Relaxed structures from a DFT study of one Ni atom on free-standing monolayer 1H-MoS2 with a vacancy of one Mo and all its six S neighbours

They can include metastable forms and reference structures, such as a clean host or a free molecule. Learned potentials proposed many of the starting structures, and made any amorphous part.

A slab (Mo26NiS48, net moment 4 μB), relaxed in r2SCAN+rVV10:
75
Lattice="14.2758 8.2421 0 -14.2758 8.2421 0 0 0 17" pbc="T T F"
S -4.715 4.523 6.709
S 1.552 4.546 6.695
S 4.707 4.531 6.721
S -1.553 4.566 6.675
S 7.907 4.569 6.714
S -9.591 7.309 6.695
S -6.355 7.315 6.709
S -3.168 7.344 6.706
S 3.168 7.324 6.723
S 6.354 7.315 6.72
S 9.59 7.31 6.699
S 0.001 7.365 6.705
S -11.344 9.891 6.722
S 11.345 9.893 6.723
S -8.004 10.06 6.719
S -4.772 10.091 6.712
S 1.568 10.144 6.719
S 4.771 10.081 6.718
S 8.006 10.057 6.721
S -1.564 10.151 6.717
S 6.367 12.805 6.708
S -3.15 12.889 6.693
S 3.152 12.882 6.692
S 0 13.128 6.752
Mo -1.421 2.791 8.215
Mo 1.43 2.759 8.229
Mo -3.153 5.488 8.246
Mo -4.64 2.685 8.252
Mo 4.644 2.684 8.255
Mo -9.513 5.491 8.262
Mo -6.316 5.469 8.258
Mo -0.005 5.507 8.252
Mo 3.144 5.471 8.27
Mo 6.316 5.469 8.269
Mo 9.515 5.494 8.267
Mo -11.191 8.028 8.26
Mo 11.186 8.029 8.265
Mo -7.964 8.224 8.26
Mo -4.765 8.247 8.26
Mo 4.765 8.242 8.272
Mo 7.967 8.226 8.268
Mo -1.582 8.288 8.258
Mo 1.58 8.282 8.264
Mo -6.385 10.98 8.264
Mo -3.172 11.025 8.262
Mo 3.172 11.019 8.265
Mo 6.386 10.978 8.265
Mo 0.003 11.113 8.262
Mo -1.728 13.903 8.259
Mo 1.733 13.902 8.259
S -2.887 1.669 9.778
S -4.708 4.526 9.799
S -1.546 4.535 9.824
S 4.711 4.517 9.81
S -7.906 4.567 9.816
S 7.909 4.565 9.82
S -9.591 7.313 9.826
S -6.354 7.314 9.809
S -3.164 7.333 9.805
S 3.161 7.328 9.815
S 6.356 7.315 9.82
S 9.593 7.315 9.835
S -0.006 7.36 9.806
S -11.359 9.901 9.772
S -8.011 10.057 9.801
S -4.77 10.087 9.812
S -1.564 10.147 9.803
S 1.565 10.144 9.808
S 4.772 10.087 9.816
S 8.017 10.063 9.803
S -3.144 12.886 9.832
S 3.15 12.885 9.832
S 0 13.129 9.767
S 1.513 4.525 9.861
Ni 0.002 2.786 10.325

A slab (Mo26NiS48, net moment 4 μB), relaxed in r2SCAN+rVV10:
75
Lattice="14.2758 8.2421 0 -14.2758 8.2421 0 0 0 17" pbc="T T F"
S -11.343 9.933 6.948
S 11.343 9.932 6.948
S -0.001 13.095 6.948
S -4.724 4.527 6.957
S -1.546 4.454 6.956
S 1.546 4.455 6.956
S 4.725 4.527 6.956
S -6.364 7.32 6.953
S -3.16 7.309 6.954
S 0 7.307 6.952
S 3.16 7.309 6.953
S 6.364 7.32 6.953
S -9.643 7.35 6.956
S 9.642 7.35 6.956
S -7.991 10.067 6.956
S -4.752 10.089 6.953
S -1.56 10.125 6.957
S 1.56 10.125 6.957
S 4.752 10.09 6.953
S 7.99 10.067 6.956
S -6.33 12.827 6.952
S 6.33 12.827 6.952
S -3.087 12.914 6.956
S 3.086 12.915 6.957
Mo -1.396 2.638 8.5
Mo 1.396 2.639 8.5
Mo -3.146 5.449 8.5
Mo 0 5.438 8.5
Mo 3.147 5.449 8.5
Mo -6.338 5.474 8.5
Mo 6.338 5.475 8.5
Mo -11.291 8.128 8.5
Mo 11.291 8.128 8.5
Mo -7.981 8.239 8.5
Mo -4.758 8.239 8.5
Mo 4.759 8.24 8.5
Mo 7.981 8.239 8.5
Mo -1.574 8.254 8.5
Mo 1.574 8.255 8.5
Mo -9.618 10.929 8.5
Mo 9.618 10.928 8.5
Mo -6.364 10.99 8.5
Mo -3.148 11.031 8.5
Mo 3.148 11.031 8.5
Mo 6.364 10.99 8.5
Mo 0 11.103 8.5
Mo -4.712 13.761 8.5
Mo 4.712 13.762 8.5
Mo -1.589 13.952 8.5
Mo 1.587 13.953 8.5
Ni 0 16.482 8.499
S -4.725 4.527 10.044
S -1.546 4.454 10.044
S 1.547 4.455 10.044
S 4.725 4.527 10.043
S -6.364 7.32 10.047
S -3.16 7.309 10.047
S 0 7.307 10.048
S 3.16 7.309 10.047
S 6.364 7.32 10.046
S -9.643 7.351 10.044
S 9.642 7.35 10.044
S -7.99 10.067 10.044
S -4.752 10.089 10.047
S -1.561 10.125 10.044
S 1.56 10.125 10.044
S 4.752 10.09 10.047
S 7.99 10.067 10.043
S -6.33 12.827 10.048
S 6.33 12.827 10.048
S -3.087 12.914 10.044
S 3.086 12.915 10.044
S -11.343 9.933 10.052
S 11.343 9.932 10.052
S -0.001 13.094 10.052
